Relaxed structures: P63mc AlN(11-20) on P63/mmc BaNiO3(10-10)

1 cell of AlN(11-20) on 1 of BaNiO3(10-10), with [0001] along [0001]; the film is strained by +4.5% and −4.2% in the plane and +0.1% along its normal. The learned potential PET-MAD placed the film on the substrate, for up to three pairs of terminations. DFT then relaxed up to 6 Å on each side of the interface, with the rest of the substrate held and the rest of the film rigid, and the same atoms of each slab alone.

The interface (24 Al, 10 Ba, 24 N, 10 Ni and 30 O atoms), relaxed in r2SCAN+rVV10:
98
Lattice="4.7635 0 0 0 5.6156 0 0 0 56" pbc="T T F"
O 3.574 0.001 7.243
Ba 3.57 2.812 7.252
O 1.194 1.274 7.973
O 1.194 4.341 7.974
Ni 0.009 0.002 8.654
Ni 2.378 0.001 8.655
O 3.577 1.259 9.386
O 3.576 4.358 9.385
O 1.195 0.002 10.123
Ba 1.188 2.808 10.363
Ba 3.573 0 11.959
O 3.573 2.808 12.138
O 1.191 1.559 12.859
O 1.191 4.057 12.859
Ni 0 2.808 13.58
Ni 2.382 2.808 13.58
O 3.573 1.559 14.301
O 3.573 4.057 14.301
O 1.191 2.808 15.022
Ba 1.191 0 15.201
Ba 3.573 2.808 16.822
O 3.573 0 17.001
O 1.191 1.249 17.722
O 1.191 4.367 17.722
Ni 0 0 18.443
Ni 2.382 0 18.443
O 3.573 1.249 19.164
O 3.573 4.367 19.164
O 1.191 0 19.885
Ba 1.191 2.808 20.064
Ba 3.573 0 21.686
O 3.573 2.808 21.865
O 1.191 1.559 22.586
O 1.191 4.057 22.586
Ni 0 2.808 23.307
Ni 2.382 2.808 23.307
O 3.573 1.559 24.028
O 3.573 4.057 24.028
O 1.191 2.808 24.749
Ba 1.199 5.612 24.945
Ba 3.569 2.812 26.534
O 3.72 5.592 26.776
O 1.336 1.222 27.432
O 1.329 4.381 27.5
Ni 0.128 0.018 28.215
Ni 2.529 0.013 28.222
O 3.7 1.293 28.827
O 3.71 4.375 28.903
Ba 1.095 2.797 29.563
O 1.349 0.088 29.703
Al 1.216 5.561 31.642
N 4.176 0.07 31.778
N 1.797 3.819 31.831
Al 3.545 4.05 32.044
N 1.763 1.013 33.195
Al 3.646 1.033 33.24
Al 1.27 2.841 33.296
N 4.157 2.861 33.314
Al 1.26 0.055 34.787
N 4.134 0.056 34.829
N 1.763 3.822 34.854
Al 3.645 3.828 34.883
N 1.755 1.015 36.365
Al 3.64 1.007 36.38
N 4.144 2.847 36.401
Al 1.262 2.858 36.392
N 4.137 0.047 37.935
Al 1.258 0.057 37.935
N 1.755 3.829 37.935
Al 3.64 3.819 37.935
N 1.755 1.021 39.487
Al 3.64 1.012 39.487
Al 1.258 2.864 39.487
N 4.137 2.854 39.487
N 4.137 0.047 41.039
Al 1.258 0.057 41.038
N 1.755 3.829 41.038
Al 3.64 3.819 41.038
N 1.755 1.021 42.59
Al 3.64 1.012 42.59
Al 1.258 2.864 42.59
N 4.137 2.854 42.59
N 4.138 0.045 44.138
Al 1.258 0.055 44.136
N 1.756 3.83 44.138
Al 3.64 3.82 44.136
N 1.752 1.012 45.691
Al 3.641 1.014 45.67
Al 1.259 2.861 45.67
N 4.133 2.863 45.691
N 4.144 0.047 47.247
N 1.762 3.828 47.247
Al 1.263 0.046 47.284
Al 3.645 3.829 47.283
Al 3.556 1.177 48.595
Al 1.173 2.698 48.595
N 1.788 1.017 48.767
N 4.17 2.858 48.766

The strained slab of P63mc AlN(11-20) alone (24 Al and 24 N atoms), relaxed in r2SCAN+rVV10:
48
Lattice="4.7635 0 0 0 5.6156 0 0 0 30.24" pbc="T T F"
N 4.152 0.05 6.611
N 1.771 3.828 6.611
Al 3.541 3.979 6.778
Al 1.159 5.514 6.779
N 1.747 1.024 8.136
Al 3.628 1.022 8.095
Al 1.246 2.856 8.095
N 4.129 2.854 8.136
Al 1.241 0.055 9.705
N 4.118 0.054 9.69
N 1.736 3.823 9.69
Al 3.623 3.823 9.705
N 1.739 1.025 11.244
Al 3.623 1.012 11.239
Al 1.241 2.866 11.239
N 4.121 2.853 11.245
N 4.119 0.048 12.792
Al 1.241 0.058 12.792
N 1.738 3.83 12.792
Al 3.623 3.82 12.792
N 1.738 1.022 14.344
Al 3.623 1.013 14.344
Al 1.241 2.866 14.344
N 4.119 2.855 14.344
N 4.119 0.048 15.896
Al 1.241 0.058 15.895
N 1.738 3.83 15.895
Al 3.623 3.82 15.895
N 1.738 1.022 17.447
Al 3.623 1.013 17.447
Al 1.241 2.866 17.447
N 4.119 2.855 17.448
N 4.121 0.046 18.995
Al 1.241 0.056 18.993
N 1.739 3.831 18.995
Al 3.623 3.821 18.993
N 1.735 1.013 20.548
Al 3.624 1.015 20.527
Al 1.242 2.862 20.527
N 4.116 2.864 20.548
Al 1.246 0.047 22.141
N 4.127 0.048 22.104
N 1.745 3.829 22.104
Al 3.628 3.83 22.14
Al 3.538 1.178 23.452
Al 1.156 2.699 23.452
N 1.771 1.018 23.624
N 4.152 2.859 23.624
